Relaxed structures: Pnma Li3PO4(110) on Pna21 ZnSiN2(100)

1 cell of Li3PO4(110) on 2 of ZnSiN2(100), with [001] along [001]; the film is strained by +3.7% and +2.9% in the plane and −2.3% along its normal. The learned potential PET-MAD placed the film on the substrate, for up to three pairs of terminations. DFT then relaxed up to 6 Å on each side of the interface, with the rest of the substrate held and the rest of the film rigid, and the same atoms of each slab alone.

The interface (42 Li, 56 N, 56 O, 14 P, 28 Si and 28 Zn atoms), relaxed in r2SCAN+rVV10:
224
Lattice="5.0186 0 0 0 12.4886 0 0 0 50.4" pbc="T T F"
N 0.488 5.348 6.676
N 0.488 11.592 6.676
Zn 2.351 5.465 6.911
Zn 2.351 11.71 6.911
N 0.771 2.506 6.986
N 0.771 8.75 6.986
Si 2.385 2.41 7.235
Si 2.385 8.655 7.235
Zn 5.017 0.754 7.504
N 3.296 3.793 7.453
Si 0.037 3.984 7.528
Zn 5.017 6.998 7.504
N 3.296 10.037 7.453
Si 0.037 10.228 7.528
N 3.017 0.945 7.796
N 3.017 7.189 7.796
N 0.461 4.049 9.28
N 0.461 10.294 9.28
Si 2.495 0.766 9.496
Zn 2.489 3.928 9.479
Si 2.495 7.011 9.496
Zn 2.489 10.172 9.479
N 0.776 0.621 9.561
N 0.776 6.866 9.561
N 3.289 5.623 10.133
N 3.289 11.867 10.133
Si 0.016 5.458 10.207
Si 0.016 11.703 10.207
Zn 0.011 2.342 10.258
Zn 0.011 8.586 10.258
N 2.993 2.179 10.394
N 2.993 8.423 10.394
N 0.476 5.296 11.889
N 0.476 11.54 11.889
Zn 2.51 5.467 12.016
Zn 2.51 11.712 12.016
Si 2.506 2.341 12.072
Si 2.506 8.585 12.072
N 0.771 2.505 12.161
N 0.771 8.749 12.161
N 3.28 3.739 12.743
N 3.28 9.984 12.743
Si 5.015 3.903 12.832
Si 5.015 10.148 12.832
Zn 0 0.777 12.888
Zn 0 7.021 12.888
N 2.985 0.948 13.015
N 2.985 7.193 13.015
N 0.476 4.071 14.503
N 0.476 10.315 14.503
Zn 2.51 3.899 14.63
Zn 2.51 10.143 14.63
Si 2.506 0.781 14.687
Si 2.506 7.025 14.687
N 0.771 0.617 14.775
N 0.771 6.862 14.775
Si 5.015 5.463 15.446
N 3.28 5.627 15.358
Si 5.015 11.707 15.446
N 3.28 11.871 15.358
Zn 0 2.345 15.503
Zn 0 8.589 15.503
N 2.985 2.174 15.63
N 2.985 8.418 15.63
N 0.476 5.296 17.117
N 0.476 11.54 17.117
Zn 2.51 5.467 17.244
Zn 2.51 11.712 17.244
Si 2.506 2.341 17.301
Si 2.506 8.585 17.301
N 0.771 2.505 17.39
N 0.771 8.749 17.39
N 3.28 3.739 17.972
N 3.28 9.984 17.972
Zn 0 0.777 18.117
Si 5.015 3.903 18.061
Zn 0 7.021 18.117
Si 5.015 10.148 18.061
N 2.985 0.948 18.244
N 2.985 7.193 18.244
N 0.484 4.059 19.731
N 0.479 10.311 19.742
Si 2.521 0.794 19.928
Zn 2.515 3.888 19.868
Si 2.515 7.022 19.92
Zn 2.516 10.16 19.872
N 0.777 0.634 20.003
N 0.773 6.853 20.011
N 3.288 5.615 20.56
Zn 4.991 8.548 20.65
Si 5.008 11.734 20.635
N 3.285 11.875 20.586
Zn 5.016 2.352 20.735
Si 5.012 5.444 20.667
N 2.965 8.442 20.84
N 2.981 2.191 20.863
N 0.491 5.255 22.335
N 0.51 11.55 22.336
Zn 2.521 5.442 22.49
Si 2.547 2.27 22.598
Si 2.554 8.505 22.579
Zn 2.521 11.743 22.632
N 0.791 2.47 22.679
N 0.801 8.704 22.707
Si 4.902 10.085 22.889
Zn 4.881 0.805 23.217
N 3.291 3.717 23.219
Si 4.978 3.867 23.211
N 3.289 9.974 23.161
Zn 4.93 6.971 23.26
N 3.008 7.109 23.375
N 3.005 0.909 23.495
O 0.499 4.133 24.869
Li 2.482 3.851 24.969
Li 2.547 6.852 25.179
O 0.479 6.582 25.277
O 3.469 5.181 25.944
P 4.997 5.261 25.874
Li 0.592 8.333 25.996
O 2.469 8.387 26.249
O 0.61 5.023 27.246
Li 2.566 5.231 27.647
O 4.617 8.335 27.614
P 3.059 8.35 27.653
O 0.004 1.641 27.848
Li 3.135 11.351 27.789
Li 3.138 1.869 27.878
O 0.006 11.582 27.935
Li 0.081 3.481 28.405
O 2.57 7.056 28.369
O 2.591 9.616 28.412
P 0.558 0.391 28.549
O 2.122 0.382 28.474
Li 0.563 6.863 28.451
Li 0.552 9.825 28.485
O 3.041 3.647 28.675
O 0.127 0.43 30.048
O 0.977 3.641 30.139
P 2.527 3.64 30.142
Li 3.065 0.485 30.206
Li 2.542 6.737 30.257
Li 2.55 9.714 30.311
O 0.522 6.917 30.409
O 0.547 9.469 30.391
O 3.058 2.373 30.85
O 3.038 4.92 30.851
Li 0.06 2.105 31.015
Li 0.028 5.099 31.035
P 0.013 8.21 31.1
O 3.483 8.209 31.086
Li 0.572 11.335 31.066
O 2.586 11.436 31.274
O 0.522 8.223 32.56
P 3.095 11.446 32.734
O 4.644 11.447 32.748
Li 3.081 2.069 32.797
Li 3.049 5.062 32.819
Li 2.535 8.323 32.77
O 0.054 4.815 32.946
O 0.08 2.249 32.974
O 2.588 0.255 33.419
O 2.567 10.178 33.445
Li 0.571 0.439 33.593
O 2.134 3.55 33.644
Li 0.027 6.674 33.623
Li 0.538 9.932 33.575
P 0.585 3.548 33.658
O 3.031 6.774 33.831
O 0.075 3.559 35.117
Li 3.083 3.66 35.329
O 0.974 6.784 35.306
P 2.523 6.785 35.291
Li 2.571 0.403 35.378
Li 2.537 9.896 35.355
O 0.541 0.153 35.504
O 0.52 10.076 35.535
O 3.054 5.519 36.004
O 3.028 8.084 35.975
Li 0.06 5.271 36.131
Li 0.572 2.013 36.182
Li 0.028 8.265 36.151
P 0.013 11.376 36.217
O 3.483 11.375 36.202
O 2.586 2.113 36.391
O 0.522 11.389 37.676
P 3.095 2.123 37.85
O 4.644 2.124 37.864
Li 3.081 5.235 37.913
Li 3.049 8.228 37.935
Li 2.535 11.489 37.886
O 0.08 5.415 38.09
O 0.054 7.981 38.062
O 2.583 3.416 38.538
O 2.559 0.866 38.564
Li 0.564 0.631 38.657
Li 0.568 3.6 38.706
Li 0.044 9.844 38.685
P 0.589 6.709 38.773
O 2.135 6.712 38.77
O 2.982 9.907 38.863
O 0.08 6.713 40.24
O 0.984 9.965 40.43
P 2.549 9.953 40.358
Li 2.543 0.532 40.469
Li 2.571 3.534 40.482
Li 3.019 6.828 40.52
O 0.529 0.746 40.606
O 0.522 3.288 40.613
Li 4.975 8.471 40.959
O 3.1 11.252 40.966
Li 4.977 11.482 41.033
O 3.1 8.705 41.058
P 0.013 2.013 41.336
O 3.48 2.004 41.333
Li 0.517 5.129 41.279
O 2.606 5.203 41.508
O 0.543 2.015 42.777
Li 2.472 2.207 42.91
P 3.028 5.2 43.01
O 4.602 5.21 43.072
Li 0.587 3.674 43.621
O 2.502 3.908 43.664
O 2.468 6.433 43.706
Li 0.673 6.507 43.805

The strained slab of Pnma Li3PO4(110) alone (42 Li, 56 O and 14 P atoms), relaxed in r2SCAN+rVV10:
112
Lattice="5.0186 0 0 0 12.4886 0 0 0 32" pbc="T T F"
Li 2.448 3.833 6.608
O 0.65 3.919 6.74
O 0.609 6.442 6.789
Li 2.528 6.675 6.818
P 0.084 5.147 7.441
O 3.527 5.134 7.374
Li 0.633 8.139 7.545
O 2.56 8.328 7.689
O 0.499 5.141 8.944
P 3.094 8.326 9.13
O 4.648 8.335 9.128
Li 2.59 5.213 9.16
O 5.014 1.632 9.42
Li 3.149 11.346 9.417
Li 3.145 1.878 9.5
O 0.009 11.576 9.5
Li 0.091 3.516 9.945
O 2.587 7.051 9.852
O 2.583 9.593 9.863
O 2.122 0.376 10.037
Li 0.537 6.808 9.981
Li 0.566 9.803 9.999
P 0.556 0.386 10.115
O 3.02 3.642 10.216
O 0.129 0.42 11.613
O 0.973 3.627 11.701
P 2.521 3.638 11.686
Li 3.062 0.493 11.779
Li 2.546 6.73 11.761
Li 2.551 9.692 11.815
O 0.53 6.911 11.938
O 0.552 9.46 11.913
O 3.066 2.372 12.388
O 3.036 4.92 12.385
Li 0.065 2.096 12.542
Li 0.032 5.09 12.563
P 0.017 8.201 12.628
O 3.487 8.2 12.614
Li 0.576 11.326 12.594
O 2.591 11.427 12.802
O 0.526 8.214 14.088
Li 3.085 2.06 14.325
Li 3.053 5.053 14.347
Li 2.539 8.314 14.297
P 3.1 11.437 14.262
O 4.648 11.438 14.276
O 0.084 2.24 14.502
O 0.058 4.806 14.474
O 2.592 0.246 14.947
O 2.572 10.169 14.973
Li 0.575 0.43 15.121
Li 0.543 9.923 15.103
P 0.589 3.539 15.185
O 2.138 3.541 15.172
Li 0.031 6.665 15.15
O 3.036 6.765 15.359
O 0.079 3.55 16.645
O 0.979 6.775 16.834
P 2.527 6.776 16.819
Li 2.575 0.394 16.905
Li 3.087 3.651 16.856
Li 2.541 9.887 16.883
O 0.546 0.144 17.031
O 0.525 10.067 17.062
O 3.059 5.51 17.531
O 3.032 8.075 17.503
Li 0.576 2.004 17.71
Li 0.065 5.261 17.659
Li 0.032 8.256 17.679
P 0.017 11.367 17.744
O 3.487 11.366 17.73
O 2.591 2.104 17.919
O 0.526 11.38 19.204
P 3.1 2.115 19.378
O 4.648 2.115 19.392
Li 3.085 5.226 19.441
Li 2.539 11.48 19.414
Li 3.053 8.219 19.463
O 0.084 5.406 19.618
O 0.058 7.972 19.59
O 2.563 0.857 20.092
O 2.588 3.407 20.066
Li 0.568 0.622 20.185
Li 0.572 3.591 20.234
Li 0.048 9.835 20.213
P 0.594 6.7 20.301
O 2.139 6.703 20.298
O 2.986 9.898 20.391
O 0.084 6.704 21.768
P 2.553 9.944 21.886
Li 2.547 0.523 21.997
Li 2.575 3.525 22.01
Li 3.023 6.819 22.047
O 0.988 9.956 21.958
O 0.533 0.737 22.134
O 0.526 3.279 22.141
Li 4.979 8.462 22.486
O 3.104 11.242 22.494
O 3.104 8.696 22.586
Li 4.982 11.473 22.561
Li 0.521 5.12 22.807
P 0.017 2.004 22.863
O 3.484 1.995 22.861
O 2.61 5.194 23.036
O 0.547 2.006 24.305
Li 2.476 2.198 24.438
P 3.032 5.191 24.538
O 4.606 5.201 24.599
Li 0.591 3.665 25.149
O 2.507 3.898 25.191
O 2.472 6.424 25.233
Li 0.678 6.498 25.333

The interface (42 Li, 56 N, 56 O, 14 P, 28 Si and 28 Zn atoms), relaxed in r2SCAN+rVV10:
224
Lattice="5.0186 0 0 0 12.4886 0 0 0 50.4" pbc="T T F"
N 0.488 5.348 6.85
N 0.488 11.592 6.85
Zn 2.351 5.465 7.085
Zn 2.351 11.71 7.085
N 0.771 2.506 7.16
N 0.771 8.75 7.16
Si 2.385 2.41 7.409
Si 2.385 8.655 7.409
N 3.296 3.793 7.628
N 3.296 10.037 7.628
Zn 5.017 0.754 7.678
Si 0.037 3.984 7.702
Zn 5.017 6.998 7.678
Si 0.037 10.228 7.702
N 3.017 0.945 7.97
N 3.017 7.189 7.97
N 0.461 4.049 9.454
N 0.461 10.294 9.454
N 0.776 0.621 9.735
Si 2.495 0.766 9.67
Zn 2.489 3.928 9.653
N 0.776 6.866 9.735
Si 2.495 7.011 9.67
Zn 2.489 10.172 9.653
N 3.289 5.623 10.307
N 3.289 11.867 10.307
Zn 0.011 2.342 10.432
Si 0.016 5.458 10.381
Zn 0.011 8.586 10.432
Si 0.016 11.703 10.381
N 2.993 2.179 10.568
N 2.993 8.423 10.568
N 0.476 5.296 12.063
N 0.476 11.54 12.063
Si 2.506 2.341 12.246
Zn 2.51 5.467 12.19
Si 2.506 8.585 12.246
Zn 2.51 11.712 12.19
N 0.771 2.505 12.335
N 0.771 8.749 12.335
N 3.28 3.739 12.917
N 3.28 9.984 12.917
Si 5.015 3.903 13.006
Si 5.015 10.148 13.006
Zn 0 0.777 13.063
Zn 0 7.021 13.063
N 2.985 0.948 13.19
N 2.985 7.193 13.19
N 0.476 4.071 14.677
N 0.476 10.315 14.677
Zn 2.51 3.899 14.804
Zn 2.51 10.143 14.804
N 0.771 0.617 14.949
Si 2.506 0.781 14.861
N 0.771 6.862 14.949
Si 2.506 7.025 14.861
N 3.28 5.627 15.532
N 3.28 11.871 15.532
Si 5.015 5.463 15.62
Si 5.015 11.707 15.62
Zn 0 2.345 15.677
Zn 0 8.589 15.677
N 2.985 2.174 15.804
N 2.985 8.418 15.804
N 0.476 5.296 17.292
N 0.476 11.54 17.292
Zn 2.51 5.467 17.419
Zn 2.51 11.712 17.419
Si 2.506 2.341 17.475
Si 2.506 8.585 17.475
N 0.771 2.505 17.564
N 0.771 8.749 17.564
N 3.28 3.739 18.146
N 3.28 9.984 18.146
Si 5.015 3.903 18.235
Si 5.015 10.148 18.235
Zn 0 0.777 18.291
Zn 0 7.021 18.291
N 2.985 0.948 18.418
N 2.985 7.193 18.418
N 0.476 4.073 19.904
N 0.469 10.325 19.917
Zn 2.506 3.918 20.035
Zn 2.509 10.174 20.045
Si 2.506 0.793 20.091
Si 2.508 7.034 20.097
N 0.764 0.646 20.173
N 0.765 6.866 20.182
N 3.276 5.63 20.742
Si 4.999 5.462 20.842
Zn 4.979 8.557 20.827
Si 4.996 11.747 20.803
N 3.271 11.891 20.782
Zn 4.993 2.374 20.887
N 2.96 2.194 21.007
N 2.953 8.464 21.007
N 0.476 5.282 22.507
N 0.5 11.585 22.513
Si 2.503 2.324 22.708
Zn 2.496 5.462 22.723
Si 2.527 8.541 22.743
N 0.756 2.498 22.823
Zn 2.51 11.8 22.845
N 0.773 8.736 22.857
Si 4.883 10.115 23.061
Zn 4.862 0.826 23.329
N 3.261 3.724 23.338
N 3.269 10.017 23.326
Si 4.944 3.906 23.376
Zn 4.891 6.992 23.419
N 2.975 7.155 23.542
N 2.987 1.01 23.712
Li 3.267 2.635 25.055
O 0.237 4.089 25.066
Li 2.336 6.871 25.309
O 0.348 6.566 25.391
P 4.768 5.287 26.006
O 3.252 5.29 26.065
Li 0.229 8.345 26.058
O 2.094 8.527 26.28
O 0.33 5.092 27.408
Li 2.238 5.345 27.67
P 2.664 8.491 27.69
O 4.223 8.462 27.658
O 4.534 1.787 27.839
Li 2.684 11.5 27.833
Li 2.665 2.063 28.046
O 4.576 11.731 27.958
O 2.165 7.208 28.415
O 2.188 9.762 28.446
O 1.651 0.557 28.505
Li 4.683 3.634 28.49
Li 0.172 6.969 28.503
Li 0.124 9.961 28.516
P 0.085 0.549 28.565
O 2.651 3.808 28.782
O 4.67 0.606 30.062
O 0.547 3.795 30.211
P 2.097 3.807 30.229
Li 2.602 0.651 30.27
Li 2.111 6.905 30.302
Li 2.114 9.873 30.349
O 0.108 9.639 30.444
O 0.087 7.087 30.467
O 2.616 2.531 30.934
O 2.592 5.089 30.938
Li 4.64 2.274 31.071
Li 4.607 5.268 31.092
O 3.044 8.378 31.143
Li 0.134 11.505 31.123
P 4.593 8.379 31.157
O 2.148 11.605 31.331
O 0.083 8.392 32.617
Li 2.096 8.492 32.826
P 2.657 11.615 32.791
O 4.205 11.616 32.805
Li 2.642 2.238 32.853
Li 2.61 5.231 32.876
O 4.66 2.418 33.031
O 4.634 4.984 33.003
O 2.149 0.424 33.476
O 2.129 10.347 33.502
Li 0.1 10.101 33.632
Li 0.133 0.608 33.65
P 0.146 3.717 33.715
O 1.695 3.719 33.701
Li 4.607 6.843 33.679
O 2.593 6.943 33.888
O 4.655 3.728 35.174
P 2.084 6.954 35.348
Li 2.132 0.572 35.434
Li 2.644 3.829 35.385
O 0.536 6.953 35.363
Li 2.098 10.065 35.411
O 0.103 0.322 35.56
O 0.082 10.245 35.591
O 2.589 8.253 36.032
O 2.616 5.688 36.06
Li 0.134 2.182 36.239
Li 4.64 5.439 36.188
Li 4.607 8.434 36.208
O 3.044 11.544 36.259
P 4.593 11.545 36.273
O 2.148 2.282 36.447
O 0.083 11.558 37.733
P 2.657 2.292 37.907
O 4.205 2.293 37.921
Li 2.096 11.658 37.943
Li 2.642 5.404 37.97
Li 2.61 8.397 37.992
O 4.66 5.584 38.147
O 4.634 8.15 38.119
O 2.123 1.032 38.627
O 2.146 3.587 38.585
Li 0.131 0.836 38.752
Li 0.128 3.768 38.781
P 0.148 6.875 38.827
O 1.695 6.898 38.82
Li 4.641 10.004 38.752
O 2.553 10.047 39.014
O 4.639 6.895 40.28
Li 2.629 6.864 40.513
P 2.089 10.149 40.486
Li 2.089 0.776 40.577
O 0.1 3.445 40.638
Li 2.132 3.712 40.553
O 0.53 10.124 40.554
O 0.087 0.92 40.701
Li 4.528 8.581 41.029
O 2.63 11.441 41.092
Li 4.52 11.708 41.119
O 2.632 8.917 41.269
O 3.055 2.197 41.431
P 4.61 2.217 41.428
Li 0.146 5.317 41.406
O 2.114 5.373 41.495
O 0.141 2.237 42.853
Li 2.047 2.539 43.018
O 4.159 5.284 42.958
P 2.632 5.42 42.99
Li 2.213 8.357 42.988
O 2.211 6.764 43.573
O 2.009 4.232 43.746
Li 0.155 4 43.751

The strained slab of Pnma Li3PO4(110) alone (42 Li, 56 O and 14 P atoms), relaxed in r2SCAN+rVV10:
112
Lattice="5.0186 0 0 0 12.4886 0 0 0 32" pbc="T T F"
O 0.101 6.533 6.779
Li 1.962 6.764 6.75
O 4.905 4 6.954
Li 4.906 2.39 7.512
P 4.497 5.347 7.539
Li 0.062 8.231 7.497
O 2.971 5.493 7.573
O 1.965 8.517 7.675
O 5.018 5.401 9.031
Li 1.968 5.454 9.124
P 2.521 8.547 9.099
O 4.077 8.567 9.087
O 4.498 1.857 9.252
Li 2.613 11.552 9.377
O 4.5 11.819 9.426
Li 2.603 2.187 9.49
O 2.029 9.847 9.82
O 2.017 7.323 9.895
Li 0.022 10 9.941
P 0.023 0.622 10.036
O 1.585 0.644 9.967
Li 4.508 3.896 10.008
Li 5.003 7.065 9.971
O 2.49 3.875 10.254
O 4.579 0.721 11.509
O 0.413 3.867 11.712
P 1.962 3.884 11.708
Li 2.49 0.757 11.763
Li 1.985 6.991 11.754
Li 1.983 9.931 11.772
O 4.983 7.181 11.947
O 5.005 9.734 11.901
O 2.494 2.607 12.408
O 2.469 5.163 12.408
Li 4.519 2.37 12.538
Li 4.486 5.365 12.559
O 2.923 8.474 12.61
P 4.471 8.475 12.624
Li 0.012 11.601 12.59
O 2.026 11.701 12.798
O 4.98 8.488 14.084
Li 2.521 2.334 14.32
Li 2.488 5.327 14.343
Li 1.974 8.588 14.293
P 2.535 11.712 14.258
O 4.084 11.712 14.272
O 4.539 2.514 14.498
O 4.513 5.08 14.47
O 2.028 0.521 14.943
O 2.007 10.444 14.969
Li 0.011 0.704 15.117
Li 4.485 6.939 15.146
Li 4.997 10.198 15.099
P 0.025 3.814 15.181
O 1.573 3.815 15.168
O 2.471 7.04 15.355
O 4.533 3.825 16.641
O 0.414 7.049 16.829
P 1.963 7.05 16.815
Li 2.011 0.668 16.901
Li 2.522 3.925 16.852
Li 1.977 10.161 16.878
O 5 0.419 17.027
O 4.979 10.341 17.058
O 2.494 5.785 17.527
O 2.467 8.35 17.499
Li 0.012 2.278 17.706
Li 4.519 5.536 17.655
Li 4.486 8.53 17.675
O 2.923 11.64 17.726
P 4.471 11.641 17.74
O 2.026 2.378 17.914
O 4.98 11.654 19.2
P 2.535 2.389 19.374
O 4.084 2.39 19.388
Li 2.521 5.5 19.437
Li 1.974 11.754 19.41
Li 2.488 8.493 19.459
O 4.539 5.68 19.614
O 4.513 8.246 19.586
O 2.002 1.128 20.094
O 2.024 3.683 20.052
Li 0.009 0.933 20.219
Li 0.007 3.864 20.248
Li 4.519 10.1 20.219
P 0.026 6.971 20.294
O 1.573 6.995 20.287
O 2.431 10.143 20.481
O 4.517 6.992 21.747
Li 1.967 0.872 22.044
Li 2.01 3.809 22.02
Li 2.507 6.961 21.98
O 0.409 10.22 22.021
P 1.968 10.246 21.953
O 4.997 3.541 22.105
O 4.984 1.016 22.168
Li 4.406 8.677 22.496
O 2.509 11.537 22.559
Li 4.399 11.804 22.586
O 2.511 9.013 22.736
O 2.934 2.294 22.897
P 4.488 2.313 22.894
Li 0.024 5.413 22.873
O 1.992 5.469 22.962
O 0.019 2.333 24.32
O 4.038 5.38 24.425
Li 1.926 2.635 24.485
P 2.51 5.516 24.457
Li 2.091 8.453 24.455
O 2.089 6.86 25.04
Li 0.033 4.096 25.218
O 1.887 4.329 25.213

The interface (42 Li, 56 N, 56 O, 14 P, 28 Si and 28 Zn atoms), relaxed in r2SCAN+rVV10:
224
Lattice="5.0186 0 0 0 12.4886 0 0 0 50.4" pbc="T T F"
N 0.488 5.348 6.522
N 0.488 11.592 6.522
N 0.771 2.506 6.832
Zn 2.351 5.465 6.757
N 0.771 8.75 6.832
Zn 2.351 11.71 6.757
Si 2.385 2.41 7.081
Si 2.385 8.655 7.081
Zn 5.017 0.754 7.35
N 3.296 3.793 7.299
Zn 5.017 6.998 7.35
N 3.296 10.037 7.299
Si 0.037 3.984 7.374
Si 0.037 10.228 7.374
N 3.017 0.945 7.641
N 3.017 7.189 7.641
N 0.461 4.049 9.125
N 0.461 10.294 9.125
Si 2.495 0.766 9.342
Zn 2.489 3.928 9.325
Si 2.495 7.011 9.342
Zn 2.489 10.172 9.325
N 0.776 0.621 9.407
N 0.776 6.866 9.407
N 3.289 5.623 9.979
N 3.289 11.867 9.979
Zn 0.011 2.342 10.104
Si 0.016 5.458 10.053
Zn 0.011 8.586 10.104
Si 0.016 11.703 10.053
N 2.993 2.179 10.24
N 2.993 8.423 10.24
N 0.476 5.296 11.735
N 0.476 11.54 11.735
Si 2.506 2.341 11.918
Zn 2.51 5.467 11.862
Si 2.506 8.585 11.918
Zn 2.51 11.712 11.862
N 0.771 2.505 12.007
N 0.771 8.749 12.007
N 3.28 3.739 12.589
N 3.28 9.984 12.589
Zn 0 0.777 12.734
Si 5.015 3.903 12.678
Zn 0 7.021 12.734
Si 5.015 10.148 12.678
N 2.985 0.948 12.861
N 2.985 7.193 12.861
N 0.476 4.071 14.349
N 0.476 10.315 14.349
Si 2.506 0.781 14.533
Zn 2.51 3.899 14.476
Si 2.506 7.025 14.533
Zn 2.51 10.143 14.476
N 0.771 0.617 14.621
N 0.771 6.862 14.621
N 3.28 5.627 15.204
N 3.28 11.871 15.204
Zn 0 2.345 15.349
Si 5.015 5.463 15.292
Zn 0 8.589 15.349
Si 5.015 11.707 15.292
N 2.985 2.174 15.476
N 2.985 8.418 15.476
N 0.476 5.296 16.963
N 0.476 11.54 16.963
Si 2.506 2.341 17.147
Zn 2.51 5.467 17.09
Si 2.506 8.585 17.147
Zn 2.51 11.712 17.09
N 0.771 2.505 17.236
N 0.771 8.749 17.236
N 3.28 3.739 17.818
N 3.28 9.984 17.818
Si 5.015 3.903 17.907
Si 5.015 10.148 17.907
Zn 0 0.777 17.963
Zn 0 7.021 17.963
N 2.985 0.948 18.09
N 2.985 7.193 18.09
N 0.49 4.043 19.567
N 0.48 10.307 19.593
Zn 2.515 3.849 19.707
Zn 2.522 10.143 19.744
Si 2.523 0.795 19.794
N 0.771 6.857 19.832
Si 2.51 7.024 19.753
N 0.776 0.632 19.863
N 3.291 5.604 20.342
N 3.285 11.867 20.444
Si 5.013 5.439 20.461
Zn 4.989 8.55 20.487
Si 5.009 11.729 20.499
Zn 5.014 2.349 20.622
N 2.976 2.19 20.745
N 2.966 8.403 20.728
N 0.489 5.278 22.113
Zn 2.505 5.421 22.178
N 0.503 11.528 22.205
Si 2.542 2.309 22.514
Si 2.542 8.441 22.49
Zn 2.525 11.733 22.508
N 0.782 2.509 22.568
N 0.789 8.663 22.558
Si 4.897 10.054 22.747
Zn 4.855 6.959 22.974
N 3.285 9.929 23.017
Zn 4.883 0.83 23.092
N 3.283 3.782 23.073
Si 4.97 3.932 23.069
N 2.965 7.007 23.302
N 3.002 0.909 23.363
Li 2.572 5.201 24.527
O 0.511 4.516 24.59
P 5.015 4.536 26.099
O 3.479 4.592 26.103
Li 4.949 7.602 26.301
O 3.098 10.277 26.342
Li 4.979 10.554 26.349
O 3.106 7.751 26.569
O 0.577 5.838 26.681
O 0.551 3.308 26.783
Li 2.459 3.162 26.902
Li 3.063 12.069 26.875
Li 2.542 6.051 27.02
O 0.963 9.056 26.962
P 2.524 9.073 27.09
O 4.988 12.263 27.135
O 2.087 12.36 28.523
O 2.903 9.175 28.596
P 0.528 12.322 28.564
Li 0.507 2.873 28.658
Li 0.528 5.896 28.739
Li 0.019 9.202 28.716
O 2.554 3.107 28.831
O 2.508 5.649 28.858
O 0.021 1.11 29.29
O 0.053 11.065 29.339
Li 3.035 1.286 29.46
O 4.607 4.395 29.527
Li 2.499 7.541 29.534
Li 3 10.87 29.466
P 3.057 4.385 29.553
O 0.473 7.588 29.716
O 2.544 4.37 31.009
Li 0.534 4.471 31.221
O 3.444 7.595 31.198
P 4.993 7.596 31.183
Li 5.007 10.706 31.247
Li 0.022 1.214 31.27
O 3.011 0.964 31.396
O 2.99 10.887 31.427
O 0.505 6.33 31.896
O 0.479 8.895 31.867
Li 2.53 6.081 32.023
Li 2.497 9.076 32.043
Li 3.042 2.823 32.074
O 0.934 12.185 32.094
P 2.483 12.186 32.109
O 0.037 2.924 32.283
O 2.991 12.199 33.569
P 0.546 2.934 33.742
O 2.095 2.935 33.756
Li 0.532 6.046 33.805
Li 0.499 9.039 33.827
Li 5.004 12.299 33.778
O 2.55 6.225 33.983
O 2.524 8.792 33.955
O 0.039 4.232 34.427
O 0.018 1.666 34.453
Li 3.008 1.421 34.584
Li 3.041 4.416 34.602
Li 2.496 10.65 34.631
P 3.054 7.525 34.666
O 4.603 7.526 34.653
O 0.482 10.751 34.84
O 2.544 7.536 36.125
Li 0.534 7.637 36.337
O 3.444 10.761 36.314
P 4.993 10.762 36.3
Li 5.007 1.384 36.363
Li 0.022 4.38 36.386
O 2.99 1.564 36.543
O 3.011 4.13 36.512
O 0.505 9.496 37.012
O 0.479 12.061 36.984
Li 2.53 9.247 37.139
O 0.934 2.863 37.211
P 2.483 2.864 37.225
Li 3.042 5.989 37.191
Li 2.497 12.242 37.16
O 0.037 6.09 37.399
O 2.99 2.874 38.69
P 0.559 6.089 38.85
Li 5.012 2.952 38.893
O 2.105 6.091 38.86
Li 0.52 9.184 38.926
Li 0.484 12.154 38.917
O 2.529 9.367 39.115
O 2.534 11.911 39.058
O 0.024 4.833 39.575
O 0.05 7.375 39.554
Li 2.527 1.281 39.704
Li 3.032 4.593 39.676
Li 2.993 7.579 39.804
O 4.59 10.642 39.829
P 3.032 10.652 39.82
O 0.437 1.347 39.9
O 2.494 10.71 41.258
P 0.003 1.407 41.395
Li 4.961 7.171 41.43
Li 0.59 10.973 41.373
O 3.461 1.394 41.464
Li 0.012 4.435 41.455
O 2.984 4.596 41.603
O 3.077 7.102 41.655
O 0.543 2.711 41.997
O 0.572 0.186 42.132
Li 2.425 2.893 42.055
Li 2.48 12.394 42.102
O 0.972 5.905 42.429
P 2.545 5.868 42.397
O 3.097 5.773 43.815
Li 4.904 5.739 43.915
